Relaxed structures from a DFT study of these cases:
- an O vacancy with added 2 H near the interface of amorphous SiO2 on amorphous InGaZnO4 (model 2)
- an O vacancy near the interface of amorphous SiO2 on amorphous InGaZnO4 (model 2)

They can include metastable forms and reference structures, such as a clean host or a free molecule. Learned potentials proposed many of the starting structures, and made any amorphous part.

A periodic cell (Ga20H2In20O149Si35Zn20, charge +2), relaxed in r2SCAN:
246
Lattice="11 0 0 0 11 0 0 0 26.7144" pbc="T T T"
O 6.978 1.44 0.114
In 8.408 5.804 0.12
In 0.001 9.035 0.084
O 3.514 9.071 0.136
Zn 9.012 1.142 0.24
O 7.251 3.949 0.49
Zn 10.7 3.518 0.63
O 6.71 6.932 0.735
O 6.796 9.512 0.925
O 9.746 10.533 0.995
Zn 5.928 0.227 1.094
Ga 2.541 10.534 1.123
Zn 2.662 7.572 1.254
O 9.72 7.775 1.266
O 3.959 6.253 1.685
O 4.222 0.044 1.814
O 9.512 2.394 1.772
Zn 2.327 2.557 1.769
O 1.442 9.176 1.814
O 0.994 4.074 2.024
O 9.065 5.309 2.099
O 1.604 0.853 2.155
In 8.492 9.212 2.274
Zn 10.693 6.549 2.372
Zn 10.543 0.729 2.464
In 7.873 3.43 2.575
In 5.719 6.662 2.596
O 3.553 3.35 2.938
O 1.481 6.836 2.936
In 2.841 5.256 3.198
O 6.577 1.963 3.304
O 7.469 7.631 3.461
Ga 4.544 10.256 3.485
O 8.928 10.809 3.538
O 6.737 5.056 3.643
Ga 1.614 8.588 3.65
O 3.516 8.751 3.716
In 0.053 3.619 3.822
O 6.348 10.181 3.761
Ga 8.478 5.965 3.851
Zn 4.805 2.394 4.013
Zn 1.897 0.827 4.283
O 0.145 1.641 4.252
Ga 7.344 0.661 4.418
O 9.123 4.061 4.402
O 4.434 6.263 4.42
O 10.063 6.719 4.419
O 3.839 0.633 4.494
O 0.896 10.014 4.622
O 1.539 4.642 5.083
Zn 6.87 8.675 5.122
Zn 10.066 0.093 5.159
Ga 5.716 5.144 5.339
Ga 3.706 7.717 5.463
O 1.778 7.78 5.548
O 8.606 1.345 5.635
O 4.555 3.64 5.589
O 5.015 9.017 5.974
Ga 2.759 3.611 6.138
In 0.241 6.339 6.121
O 6.641 6.735 6.138
O 8.294 9.57 6.104
O 6.154 0.972 6.23
O 2.347 1.795 6.293
In 9.007 3.243 6.408
O 7.022 4.228 6.424
In 4.281 0.084 6.513
Ga 1.072 9.482 6.468
O 10.962 10.969 6.942
O 3.966 6.668 7.033
O 9.537 5.313 7.126
Zn 7.838 0.383 7.275
Zn 6.13 2.686 7.271
Ga 7.716 5.793 7.342
O 2.673 9.887 7.263
Ga 0.872 1.482 7.421
O 10.861 3.012 7.41
Zn 5.549 7.753 7.499
O 10.857 8.315 7.451
Ga 9.038 8.833 7.575
O 2.797 4.101 7.902
O 8.034 2.262 8.13
O 1.06 6.094 8.185
Ga 2.964 5.935 8.36
O 8.193 7.406 8.381
O 4.403 0.617 8.592
Zn 10.957 4.52 8.623
O 8.368 10.128 8.785
Zn 3.322 2.492 8.875
O 5.397 3.057 9.017
O 1.636 1.436 9.104
O 7.186 5.24 9.098
O 5.403 8.726 9.079
Ga 0.658 7.808 9.226
In 3.522 9.711 9.166
O 2.571 7.742 9.552
Ga 8.597 2.709 9.797
O 4.156 5.74 9.816
Ga 8.712 6.179 9.827
Ga 5.642 4.637 9.935
O 0.52 9.569 10.041
Zn 9.862 10.568 9.976
O 9.499 4.387 10.144
O 9.928 1.499 10.227
O 10.335 7.063 10.261
In 7.058 8.961 10.27
In 5.274 1.325 10.418
Ga 0.67 1.985 10.54
O 3.686 2.617 10.861
O 1.034 3.786 10.901
O 7.348 2.184 11.096
Ga 3.697 7.086 11.107
O 3.5 10.594 11.061
O 7.886 7.135 11.198
O 6.127 10.626 11.333
O 8.764 9.747 11.512
Ga 2.74 3.89 11.668
O 5.867 4.747 11.788
In 1.579 10.111 11.754
Zn 10.573 4.69 11.899
O 5.293 7.846 11.883
O 0.911 1.09 12.126
O 2.959 5.682 12.222
In 9.657 7.954 12.252
O 2.709 8.265 12.281
In 7.733 0.443 12.365
Zn 6.896 3.385 12.675
In 4.444 9.658 12.715
In 6.69 6.425 12.772
O 10.747 6.292 12.888
Zn 1.45 7.028 13.08
O 0.296 9.055 13.332
O 6.242 1.787 13.488
O 2.637 3.408 13.466
O 10.332 3.463 13.633
O 8.055 4.737 13.559
O 2.446 10.474 13.834
O 8.985 0.733 13.892
In 0.954 2.118 13.893
O 8.15 7.599 13.869
In 3.512 5.102 14.202
O 5.553 10.432 14.256
O 5.28 6.266 14.458
Si 1.133 9.852 14.5
Si 9.162 4.1 14.581
Si 5.643 0.96 14.75
O 0.179 0.065 15.048
O 2.187 6.483 15.062
O 4.201 1.572 15.216
Si 9.537 10.996 15.178
Si 8.166 8.132 15.388
O 8.976 9.512 15.406
O 8.287 3.057 15.48
O 1.65 2.461 15.762
O 9.854 5.023 15.765
Si 5.311 7.265 15.755
O 4.016 8.248 15.771
O 1.427 8.911 15.804
O 6.607 8.176 15.877
Si 2.494 7.737 16.014
O 6.607 1.13 16.071
Si 3.192 2.43 16.097
O 3.885 4.013 16.175
O 9.21 0.814 16.536
Si 7.982 1.86 16.509
O 8.866 7.254 16.55
O 5.117 6.249 17.021
Si 9.386 5.839 17.072
Si 4.661 4.764 17.42
O 3.219 1.937 17.648
O 2.453 7.413 17.642
O 8.253 5.075 17.944
O 7.944 2.424 18.035
O 5.886 3.914 17.956
O 10.575 6.173 18.171
O 0.769 0.737 18.365
Si 7.402 3.842 18.542
Si 2.034 1.737 18.703
O 3.609 4.905 18.658
H 3.567 9.459 18.764
Si 2.106 7.677 19.157
O 9.843 9.772 19.232
O 1.434 3.129 19.258
O 2.89 9.274 19.439
Si 10.822 0.051 19.499
Si 0.003 6.554 19.671
O 2.911 0.982 19.887
O 7.366 3.914 20.157
Si 3.836 5.254 20.197
O 3.34 6.94 20.192
O 9.982 1.153 20.333
O 0.394 5.215 20.502
O 10.023 7.518 20.513
O 0.947 10.369 20.528
Si 9.367 9.007 20.638
Si 2.5 10.623 20.585
Si 1.325 3.881 20.684
O 5.307 5.413 20.722
H 3.88 7.517 20.759
O 7.779 8.964 20.986
O 2.799 4.471 21.1
Si 6.525 4.522 21.398
O 7.764 0.507 21.776
Si 9.384 0.627 21.771
O 0.951 2.777 21.772
O 9.871 10.034 21.828
O 3.237 10.333 21.928
O 5.79 3.358 22.226
Si 7.278 9.987 22.202
O 7.369 5.55 22.257
O 5.675 9.825 22.254
O 9.966 1.57 22.93
Si 4.458 10.593 23.001
O 4.882 1.123 23.199
Si 0.412 2.263 23.221
O 9.649 5.05 23.382
O 8.825 7.469 23.362
Si 8.293 5.939 23.543
Si 5.278 2.65 23.583
O 7.875 9.793 23.689
O 1.329 1.197 24.026
O 3.907 3.318 24.16
O 0.482 3.521 24.192
O 0.967 6.034 24.261
Si 8.885 8.717 24.407
O 3.928 9.944 24.352
Si 10.793 4.936 24.505
O 6.441 2.803 24.701
O 3.228 7.391 24.763
O 10.329 9.21 24.84
O 7.584 5.676 24.929
Si 2.081 6.404 25.384
O 5.593 8.358 25.446
Si 4.011 8.684 25.383
Si 1.19 1.27 25.674
Si 3.452 3.524 25.709
O 8.152 8.247 25.788
O 2.786 4.984 25.875
O 10.243 4.929 26.041
O 10.763 1.849 26.166
O 2.357 2.382 26.234
Si 6.374 2.903 26.342
O 1.541 10.818 26.266
O 4.766 3.177 26.627
O 1.325 7.172 26.58
Si 6.737 8.292 26.565

A periodic cell (Ga20H2In20O149Si35Zn20, charge +2), relaxed in r2SCAN:
246
Lattice="11 0 0 0 11 0 0 0 26.7144" pbc="T T T"
O 6.977 1.418 0.115
In 8.407 5.774 0.11
In 0.003 9.021 0.082
O 3.518 9.061 0.124
Zn 9.009 1.133 0.244
O 7.251 3.924 0.49
Zn 10.707 3.501 0.629
O 6.714 6.902 0.735
O 6.799 9.478 0.917
Zn 5.905 0.175 1.023
O 9.746 10.524 0.996
Ga 2.543 10.52 1.116
Zn 2.67 7.564 1.244
O 9.728 7.774 1.277
O 3.964 6.247 1.691
O 4.224 0.036 1.802
O 9.517 2.387 1.781
Zn 2.331 2.55 1.76
O 1.45 9.162 1.813
O 0.998 4.069 2.022
O 9.066 5.304 2.099
O 1.609 0.842 2.155
In 8.496 9.21 2.272
Zn 10.703 6.541 2.366
Zn 10.549 0.721 2.46
In 7.88 3.429 2.577
In 5.726 6.659 2.597
O 1.486 6.829 2.945
O 3.537 3.338 2.958
In 2.846 5.253 3.199
O 6.588 1.983 3.333
O 7.472 7.632 3.463
Ga 4.553 10.26 3.476
O 8.934 10.807 3.541
Ga 1.621 8.584 3.647
O 6.745 5.059 3.653
O 3.523 8.755 3.72
In 0.058 3.615 3.818
Ga 8.485 5.968 3.849
O 6.355 10.183 3.765
Zn 4.814 2.401 4.017
Zn 1.906 0.821 4.264
O 0.157 1.639 4.257
Ga 7.356 0.663 4.415
O 9.134 4.064 4.409
O 4.441 6.265 4.425
O 10.067 6.723 4.422
O 3.845 0.636 4.485
O 0.901 10.011 4.619
O 1.54 4.642 5.091
Zn 6.873 8.679 5.121
Zn 10.076 0.098 5.157
Ga 5.726 5.151 5.346
Ga 3.714 7.722 5.461
O 8.614 1.345 5.64
O 4.566 3.645 5.6
O 1.784 7.782 5.553
O 5.02 9.022 5.979
Ga 2.766 3.614 6.137
In 0.248 6.339 6.116
O 8.294 9.57 6.109
O 6.158 0.978 6.238
O 6.65 6.742 6.153
O 2.363 1.797 6.303
In 9.011 3.247 6.408
O 7.03 4.238 6.439
In 4.282 0.096 6.503
Ga 1.077 9.484 6.464
O 10.97 10.971 6.943
O 3.973 6.675 7.036
O 9.543 5.322 7.141
Zn 7.84 0.387 7.272
Zn 6.132 2.692 7.273
O 2.677 9.898 7.259
Ga 0.879 1.485 7.418
O 10.864 3.013 7.416
Ga 7.721 5.8 7.358
Zn 5.552 7.763 7.5
O 10.862 8.319 7.454
Ga 9.045 8.838 7.576
O 2.8 4.105 7.904
O 8.041 2.268 8.134
O 1.068 6.103 8.191
Ga 2.971 5.937 8.357
O 8.2 7.418 8.404
O 4.406 0.634 8.586
Zn 10.962 4.529 8.616
O 8.377 10.138 8.785
Zn 3.325 2.494 8.87
O 5.411 3.071 9.025
O 1.634 1.444 9.108
O 7.195 5.251 9.122
O 5.406 8.728 9.087
Ga 0.666 7.816 9.225
In 3.53 9.725 9.154
O 2.583 7.756 9.551
Ga 8.602 2.725 9.797
O 4.162 5.745 9.818
Ga 8.726 6.19 9.844
Ga 5.65 4.646 9.954
O 0.533 9.584 10.031
Zn 9.875 10.579 9.965
O 9.926 1.51 10.248
O 9.509 4.399 10.152
O 10.351 7.076 10.277
In 7.074 8.963 10.261
In 5.28 1.34 10.41
Ga 0.67 2.006 10.54
O 3.692 2.635 10.857
O 1.041 3.808 10.902
O 3.515 10.621 11.046
O 7.352 2.213 11.101
Ga 3.717 7.112 11.089
O 7.9 7.138 11.223
O 6.141 10.64 11.319
O 8.773 9.754 11.505
Ga 2.753 3.92 11.652
In 1.595 10.138 11.736
O 5.857 4.768 11.822
Zn 10.58 4.709 11.9
O 5.311 7.862 11.873
O 0.924 1.113 12.125
O 2.968 5.716 12.214
In 7.753 0.463 12.342
In 9.659 7.971 12.268
O 2.728 8.294 12.27
Zn 6.894 3.396 12.69
In 4.476 9.688 12.684
In 6.689 6.451 12.798
O 10.756 6.308 12.904
Zn 1.462 7.042 13.012
O 0.302 9.087 13.31
O 2.654 3.448 13.45
O 6.26 1.778 13.48
O 10.329 3.472 13.626
O 8.042 4.745 13.603
O 2.46 10.492 13.823
O 8.954 0.691 13.914
In 0.977 2.149 13.885
O 8.148 7.604 13.906
In 3.548 5.128 14.187
O 5.55 10.426 14.263
O 5.242 6.381 14.492
Si 1.134 9.892 14.472
Si 9.174 4.1 14.595
Si 5.653 0.96 14.746
O 0.184 0.099 15.03
O 2.212 6.524 15.044
O 4.207 1.586 15.175
Si 9.546 10.977 15.191
Si 8.174 8.128 15.429
O 9.051 9.467 15.445
O 8.329 3.054 15.512
O 1.677 2.519 15.739
O 9.894 5.028 15.77
Si 5.317 7.306 15.842
O 1.414 8.947 15.784
O 6.616 8.219 15.926
Si 2.475 7.785 15.976
O 4 8.264 16.015
O 6.611 1.145 16.068
Si 3.219 2.449 16.076
O 3.954 4.026 16.139
O 9.208 0.781 16.547
Si 7.998 1.844 16.523
O 8.833 7.21 16.595
Si 9.442 5.823 17.091
O 5.155 6.248 17.068
Si 4.734 4.735 17.408
O 3.258 1.969 17.616
H 1.176 6.761 17.567
O 2.061 7.274 17.629
O 6.011 3.939 17.892
O 7.989 2.389 18.053
O 8.433 5.025 18.066
O 10.728 6.237 18.113
O 0.797 0.762 18.37
Si 7.481 3.811 18.574
O 3.672 4.808 18.639
Si 2.122 1.69 18.71
O 1.527 3.089 19.28
Si 2.076 7.737 19.309
O 9.992 9.757 19.261
Si 10.858 0.129 19.544
O 2.628 9.217 19.509
Si 0.022 6.525 19.728
O 3.034 0.881 19.801
O 3.45 6.95 20.039
O 7.369 3.863 20.179
Si 3.854 5.249 20.162
O 9.865 1.173 20.289
H 4.131 7.562 20.373
O 0.285 5.113 20.467
O 9.988 7.486 20.498
Si 2.513 10.552 20.528
Si 9.397 9.016 20.629
Si 1.327 3.86 20.678
O 5.32 5.38 20.71
O 0.941 10.703 20.703
O 7.801 8.977 20.951
O 2.743 4.595 21.077
Si 6.522 4.486 21.409
O 7.745 0.503 21.814
Si 9.361 0.635 21.758
O 1 2.767 21.786
O 9.86 10.041 21.831
O 3.262 10.304 21.891
O 5.771 3.333 22.232
Si 7.286 9.965 22.197
O 7.37 5.518 22.258
O 5.691 9.777 22.256
O 9.976 1.573 22.905
Si 4.454 10.55 22.966
O 4.894 1.079 23.2
Si 0.43 2.236 23.213
O 9.651 5.009 23.383
O 8.84 7.429 23.36
Si 8.298 5.904 23.54
Si 5.271 2.603 23.584
O 7.883 9.749 23.684
O 1.326 1.168 24.036
O 3.898 3.271 24.163
O 0.492 3.49 24.197
O 0.964 6.008 24.264
O 3.929 9.911 24.332
Si 8.892 8.681 24.401
Si 10.797 4.902 24.503
O 6.433 2.777 24.703
O 3.228 7.36 24.772
O 10.334 9.176 24.84
O 7.583 5.642 24.925
Si 2.079 6.378 25.387
O 5.594 8.329 25.445
Si 4.013 8.663 25.368
Si 1.182 1.249 25.677
Si 3.448 3.494 25.709
O 8.159 8.204 25.784
O 2.783 4.955 25.876
O 10.244 4.904 26.041
O 10.759 1.832 26.175
O 2.353 2.355 26.247
Si 6.37 2.881 26.341
O 1.527 10.795 26.273
O 4.763 3.154 26.633
O 1.325 7.144 26.586
Si 6.741 8.256 26.556

A periodic cell (Ga20H2In20O149Si35Zn20, charge +2), relaxed in r2SCAN:
246
Lattice="11 0 0 0 11 0 0 0 26.7144" pbc="T T T"
O 6.976 1.426 0.112
In 8.392 5.785 0.056
In 0.009 9.042 0.079
O 3.521 9.078 0.125
Zn 9.008 1.148 0.234
O 7.253 3.936 0.451
Zn 10.693 3.541 0.596
O 6.684 6.892 0.689
O 6.834 9.485 0.894
Zn 5.92 0.176 1.034
O 9.752 10.546 0.988
Ga 2.553 10.53 1.122
Zn 2.667 7.575 1.237
O 9.736 7.799 1.271
O 3.962 6.256 1.679
O 4.237 0.038 1.806
O 9.518 2.408 1.755
Zn 2.32 2.566 1.752
O 1.453 9.173 1.81
O 0.986 4.084 1.992
O 9.062 5.318 2.051
O 1.619 0.853 2.152
Zn 10.703 6.551 2.347
In 8.508 9.222 2.272
Zn 10.553 0.74 2.451
In 7.876 3.436 2.551
In 5.727 6.662 2.579
O 3.531 3.347 2.947
O 1.487 6.836 2.929
In 2.851 5.264 3.195
O 6.59 1.985 3.319
O 7.473 7.633 3.44
Ga 4.56 10.258 3.481
O 8.94 10.819 3.534
O 6.746 5.061 3.628
Ga 1.624 8.588 3.643
O 3.526 8.755 3.712
In 0.06 3.625 3.798
Ga 8.489 5.968 3.82
O 6.366 10.184 3.751
Zn 4.811 2.401 4.002
O 0.157 1.649 4.239
Zn 1.911 0.832 4.272
Ga 7.356 0.671 4.413
O 9.131 4.068 4.379
O 4.447 6.267 4.411
O 10.071 6.717 4.399
O 3.854 0.635 4.487
O 0.909 10.017 4.617
Zn 10.084 0.101 5.149
O 1.544 4.644 5.075
Zn 6.884 8.676 5.112
Ga 5.73 5.147 5.329
Ga 3.718 7.721 5.453
O 1.786 7.78 5.541
O 8.621 1.346 5.633
O 4.566 3.646 5.58
O 5.029 9.02 5.964
Ga 2.768 3.612 6.126
In 0.251 6.338 6.105
O 6.654 6.738 6.135
O 8.305 9.566 6.104
O 6.17 0.97 6.231
O 2.357 1.796 6.283
In 9.019 3.248 6.392
O 7.035 4.231 6.419
In 4.295 0.085 6.507
Ga 1.084 9.483 6.462
O 10.974 10.97 6.936
O 3.976 6.673 7.025
O 9.549 5.317 7.117
Zn 7.858 0.382 7.272
Zn 6.149 2.685 7.267
Ga 7.727 5.796 7.34
O 2.686 9.887 7.257
Ga 0.883 1.485 7.411
O 10.87 3.013 7.399
Zn 5.558 7.758 7.49
O 10.872 8.318 7.454
Ga 9.053 8.833 7.575
O 2.812 4.097 7.893
O 8.053 2.262 8.127
O 1.073 6.092 8.177
Ga 2.977 5.931 8.349
O 8.21 7.405 8.387
O 4.413 0.618 8.588
Zn 10.964 4.52 8.609
O 8.385 10.126 8.789
Zn 3.338 2.488 8.865
O 5.418 3.054 9.015
O 1.648 1.434 9.093
O 7.202 5.24 9.098
O 5.415 8.731 9.071
Ga 0.673 7.803 9.226
In 3.53 9.713 9.162
O 2.587 7.739 9.547
Ga 8.614 2.699 9.797
O 4.174 5.734 9.804
Ga 8.732 6.172 9.828
Ga 5.66 4.633 9.935
Zn 9.876 10.556 9.987
O 9.516 4.379 10.141
O 0.534 9.557 10.064
O 9.943 1.489 10.234
O 10.356 7.052 10.264
In 7.072 8.945 10.267
In 5.294 1.323 10.411
Ga 0.689 1.969 10.537
O 3.701 2.612 10.851
O 1.047 3.769 10.911
O 7.364 2.178 11.103
Ga 3.721 7.082 11.091
O 3.507 10.59 11.06
O 7.911 7.122 11.206
O 6.143 10.62 11.325
O 8.777 9.73 11.52
Ga 2.757 3.885 11.66
O 5.877 4.742 11.794
In 1.598 10.092 11.779
Zn 10.584 4.678 11.897
O 5.325 7.839 11.855
O 0.932 1.073 12.126
O 2.975 5.682 12.209
In 9.676 7.942 12.263
O 2.74 8.254 12.28
In 7.744 0.433 12.372
Zn 6.893 3.37 12.685
In 4.477 9.649 12.691
In 6.714 6.42 12.777
O 10.771 6.277 12.89
Zn 1.469 7.021 13.057
O 0.332 9.015 13.379
O 6.239 1.763 13.488
O 2.663 3.412 13.457
O 10.328 3.456 13.63
O 8.047 4.723 13.584
O 9.012 0.683 13.891
In 0.962 2.124 13.874
O 8.191 7.564 13.891
O 2.473 10.437 13.858
In 3.553 5.105 14.18
O 5.546 10.41 14.256
O 5.281 6.32 14.44
Si 1.161 9.835 14.538
Si 9.16 4.072 14.594
Si 5.631 0.939 14.753
O 0.205 0.05 15.067
O 2.231 6.479 15.088
O 4.193 1.561 15.223
Si 9.563 10.964 15.188
Si 8.216 8.097 15.411
O 9.043 9.464 15.422
O 8.286 3.01 15.465
O 1.645 2.486 15.73
O 9.851 4.971 15.804
Si 5.361 7.258 15.782
O 4.053 8.222 15.897
O 6.656 8.168 15.888
O 1.46 8.908 15.871
Si 2.525 7.74 16.021
O 6.603 1.098 16.064
Si 3.184 2.443 16.082
O 3.909 4.021 16.144
O 9.207 0.776 16.537
Si 7.98 1.819 16.502
O 8.906 7.216 16.585
O 5.226 6.181 16.997
Si 9.364 5.779 17.111
Si 4.691 4.727 17.415
O 3.181 2.037 17.646
O 2.399 7.241 17.708
H 2.777 6.316 17.848
O 8.189 5.032 17.934
O 7.942 2.385 18.023
O 5.838 3.822 18.009
O 10.539 6.064 18.265
O 0.694 0.846 18.398
Si 7.373 3.779 18.555
O 3.575 5.041 18.579
Si 2.03 1.756 18.72
O 1.415 3.186 19.269
O 9.937 9.81 19.308
Si 2.114 7.765 19.373
O 2.438 9.319 19.484
Si 10.78 0.198 19.585
Si 10.991 6.671 19.68
O 2.929 0.969 19.828
O 7.361 3.846 20.163
Si 3.789 5.458 20.17
O 3.24 6.979 20.205
O 9.758 1.225 20.324
Si 2.423 10.612 20.536
O 5.298 5.382 20.625
O 9.956 7.542 20.552
Si 1.382 3.839 20.725
O 0.218 5.196 20.729
Si 9.345 9.072 20.674
O 0.859 10.834 20.763
O 2.782 4.553 21.048
O 7.754 9.024 20.989
Si 6.484 4.517 21.351
H 10.673 5.238 21.587
Si 9.292 0.676 21.8
O 0.981 2.759 21.798
O 7.682 0.541 21.89
O 9.806 10.09 21.88
O 3.197 10.365 21.886
O 5.759 3.396 22.238
O 7.415 5.533 22.156
Si 7.223 9.994 22.24
O 5.638 9.812 22.295
O 9.938 1.612 22.937
Si 4.388 10.59 22.958
O 4.831 1.125 23.176
Si 0.409 2.225 23.233
O 9.8 5.127 23.175
O 8.845 7.467 23.31
Si 8.349 5.924 23.424
Si 5.247 2.635 23.564
O 7.834 9.751 23.722
O 1.315 1.17 24.044
O 3.886 3.317 24.163
O 0.483 3.513 24.169
O 1.022 6.029 24.226
O 3.875 9.956 24.337
Si 10.835 4.949 24.445
Si 8.875 8.688 24.393
O 6.412 2.767 24.688
O 7.712 5.547 24.813
O 3.262 7.375 24.781
O 10.307 9.192 24.845
Si 2.109 6.4 25.384
O 5.601 8.398 25.425
Si 4.012 8.705 25.36
Si 1.182 1.261 25.687
Si 3.448 3.513 25.712
O 8.153 8.127 25.755
O 2.78 4.971 25.893
O 10.235 4.941 25.955
O 10.757 1.859 26.158
O 2.351 2.37 26.241
Si 6.365 2.88 26.323
O 1.52 10.808 26.283
Si 6.74 8.265 26.538
O 4.762 3.162 26.631
O 1.325 7.164 26.565

A periodic cell (Ga20H2In20O149Si35Zn20, charge +4), relaxed in r2SCAN:
246
Lattice="11 0 0 0 11 0 0 0 26.7144" pbc="T T T"
O 4.776 3.083 0.024
O 6.986 1.393 0.106
In 0 8.95 0.053
O 3.426 8.917 0.059
In 8.491 5.751 0.184
Zn 9.015 1.089 0.255
O 7.27 3.923 0.536
Zn 10.722 3.416 0.664
O 6.759 6.86 0.722
O 6.742 9.427 0.844
O 9.717 10.429 0.94
Zn 5.887 0.15 0.99
Ga 2.527 10.414 1.105
Zn 2.592 7.437 1.193
O 9.661 7.657 1.158
O 3.967 6.213 1.7
O 9.507 2.308 1.786
O 1.408 9.066 1.787
O 4.213 10.921 1.76
Zn 2.31 2.456 1.854
O 1 3.991 2.036
O 9.124 5.24 2.142
O 1.595 0.734 2.152
In 8.449 9.165 2.222
Zn 10.689 6.539 2.377
Zn 10.549 0.653 2.467
In 7.909 3.391 2.614
In 5.735 6.622 2.589
O 1.482 6.776 2.928
O 3.521 3.285 3.014
In 2.862 5.215 3.215
O 6.597 1.946 3.321
O 7.486 7.6 3.435
Ga 4.562 10.212 3.466
O 8.955 10.755 3.501
Ga 1.629 8.534 3.646
O 6.768 5.038 3.663
O 3.522 8.716 3.713
O 6.375 10.148 3.724
In 0.082 3.586 3.856
Ga 8.501 5.939 3.877
Zn 4.84 2.366 4.043
Zn 1.914 0.772 4.282
O 0.172 1.601 4.254
Ga 7.382 0.625 4.384
O 9.155 4.048 4.438
O 4.456 6.235 4.439
O 10.075 6.724 4.428
O 3.861 0.597 4.466
O 0.905 9.969 4.615
O 1.56 4.631 5.099
Zn 6.898 8.656 5.108
Zn 10.076 0.059 5.156
Ga 5.75 5.142 5.357
Ga 3.73 7.7 5.465
O 8.624 1.333 5.613
O 4.604 3.619 5.623
O 1.802 7.752 5.553
O 5.035 9.014 5.955
Ga 2.791 3.585 6.12
In 0.261 6.34 6.135
O 8.335 9.56 6.066
O 6.163 0.977 6.236
O 6.673 6.759 6.152
O 2.373 1.774 6.281
In 9.019 3.242 6.424
In 4.296 0.086 6.499
O 7.051 4.256 6.459
Ga 1.104 9.478 6.464
O 10.994 10.969 6.943
O 3.997 6.681 7.07
Zn 7.842 0.406 7.249
O 9.562 5.35 7.171
Zn 6.119 2.704 7.268
O 2.704 9.884 7.263
Ga 0.891 1.496 7.409
O 10.878 3.032 7.425
Ga 7.737 5.826 7.368
Zn 5.563 7.795 7.501
O 10.897 8.325 7.47
Ga 9.087 8.855 7.545
O 2.805 4.083 7.884
O 8.038 2.29 8.125
O 1.11 6.135 8.239
Ga 2.99 5.89 8.351
O 8.214 7.473 8.424
O 4.415 0.665 8.592
Zn 10.993 4.55 8.642
O 8.433 10.184 8.734
Zn 3.339 2.503 8.886
O 5.427 3.093 9.043
O 1.646 1.466 9.103
O 7.178 5.317 9.131
O 5.421 8.771 9.086
In 3.539 9.777 9.174
Ga 0.696 7.85 9.257
O 2.609 7.842 9.645
Ga 8.613 2.768 9.777
O 4.071 5.693 9.891
Ga 8.735 6.22 9.857
Zn 9.952 10.639 9.894
Ga 5.641 4.681 9.95
O 0.583 9.623 10.061
O 9.944 1.564 10.206
O 9.505 4.441 10.174
In 7.157 9.014 10.158
O 10.36 7.117 10.295
In 5.278 1.374 10.434
Ga 0.68 2.099 10.505
O 1.063 3.909 10.844
O 3.688 2.694 10.889
O 7.39 2.231 11.095
Ga 3.674 7.179 11.111
O 3.55 10.715 11.078
O 7.905 7.189 11.239
O 6.197 10.648 11.288
O 8.839 9.813 11.439
Ga 2.782 4.062 11.605
O 5.881 4.803 11.816
In 1.622 10.257 11.769
Zn 10.627 4.752 11.934
O 5.286 7.843 11.857
O 0.874 1.198 12.081
In 9.655 8.018 12.242
In 7.83 0.493 12.293
O 2.903 5.864 12.254
O 2.73 8.481 12.42
In 4.616 9.706 12.59
Zn 6.894 3.421 12.666
In 6.683 6.474 12.79
O 10.765 6.373 12.94
Zn 1.439 7.188 13.058
O 0.211 9.186 13.347
O 6.324 1.775 13.426
O 2.62 3.613 13.418
O 10.386 3.377 13.614
O 8.065 4.663 13.689
In 1.192 2.134 13.888
O 8.141 7.622 13.949
O 2.087 10.941 14.011
O 8.383 0.027 14.169
In 3.442 5.28 14.241
O 5.321 10.531 14.292
O 5.233 6.439 14.481
Si 0.849 10.102 14.505
Si 9.208 3.931 14.585
Si 5.569 1.064 14.671
O 4.176 1.867 14.966
O 2.135 6.644 15.211
O 10.802 0.069 15.259
O 8.463 2.798 15.494
Si 8.083 7.983 15.506
Si 9.214 10.741 15.454
O 3.93 8.524 15.633
Si 5.196 7.498 15.726
O 1.741 2.609 15.812
O 9.909 4.806 15.84
O 1.278 9.061 15.825
O 6.549 8.313 15.921
O 9.117 9.166 15.917
O 6.369 1.304 16.092
Si 3.305 2.618 16.062
Si 2.506 7.926 16.077
O 3.957 4.21 16.179
Si 7.806 1.813 16.583
O 8.492 6.836 16.609
H 0.684 9.168 16.656
O 8.794 0.549 16.795
O 4.799 6.588 17.028
Si 9.499 5.708 17.059
Si 4.668 5.034 17.423
O 3.549 2.046 17.567
H 9.961 9.315 17.584
O 6.173 4.522 17.688
O 2.415 7.919 17.708
O 10.87 9.296 17.945
O 1.34 0.482 18.035
O 7.739 2.511 18.069
O 10.638 6.157 18.162
O 8.699 4.934 18.494
Si 2.365 1.649 18.562
Si 7.303 3.923 18.65
O 3.747 4.921 18.731
Si 0.501 10.437 18.911
O 1.507 2.89 19.106
Si 2.839 8.29 19.19
Si 9.972 5.572 19.544
O 4.049 9.327 19.552
O 3.144 0.929 19.805
O 1.726 9.558 19.773
O 10.527 0.127 19.956
O 2.887 7.012 20.124
O 6.956 4.026 20.196
Si 3.489 5.494 20.227
O 10.776 4.429 20.295
Si 3.189 10.456 20.368
Si 1.173 3.58 20.529
O 9.424 6.7 20.552
O 2.346 4.613 20.924
O 4.885 5.492 21.02
O 7.526 8.51 21.22
O 8.167 0.019 21.262
Si 9.777 10.793 21.373
Si 6.143 4.59 21.503
Si 8.99 7.914 21.532
O 10.035 9.156 21.541
O 1.083 2.441 21.646
O 3.208 10.501 21.939
Si 7.257 9.912 22.053
O 5.691 10.128 22.168
O 5.622 3.305 22.303
O 7.161 5.533 22.322
O 10.386 0.718 22.522
Si 0.446 1.854 23.027
Si 4.41 10.621 23.055
O 8.803 7.441 23.157
O 9.572 5.092 23.309
O 4.796 1.106 23.512
Si 8.175 5.822 23.55
O 7.959 9.823 23.525
Si 5.193 2.659 23.721
O 10.853 3.094 23.83
O 1.455 1.157 24.073
O 3.853 3.368 24.294
O 1.003 5.503 24.272
O 3.921 9.712 24.253
Si 10.662 4.585 24.404
Si 8.861 8.771 24.375
O 3.107 7.183 24.732
O 6.42 2.885 24.759
O 10.347 9.08 24.753
O 7.599 5.768 24.986
Si 3.926 8.475 25.319
Si 1.994 6.173 25.392
O 5.506 8.127 25.421
O 8.055 8.266 25.644
Si 1.213 1.192 25.704
Si 3.445 3.457 25.863
O 10.128 4.637 25.941
O 2.758 4.891 26.104
O 10.787 1.763 26.181
O 2.361 2.284 26.314
O 1.519 10.711 26.256
Si 6.385 2.877 26.407
O 1.193 7.021 26.51
Si 6.674 8.184 26.512
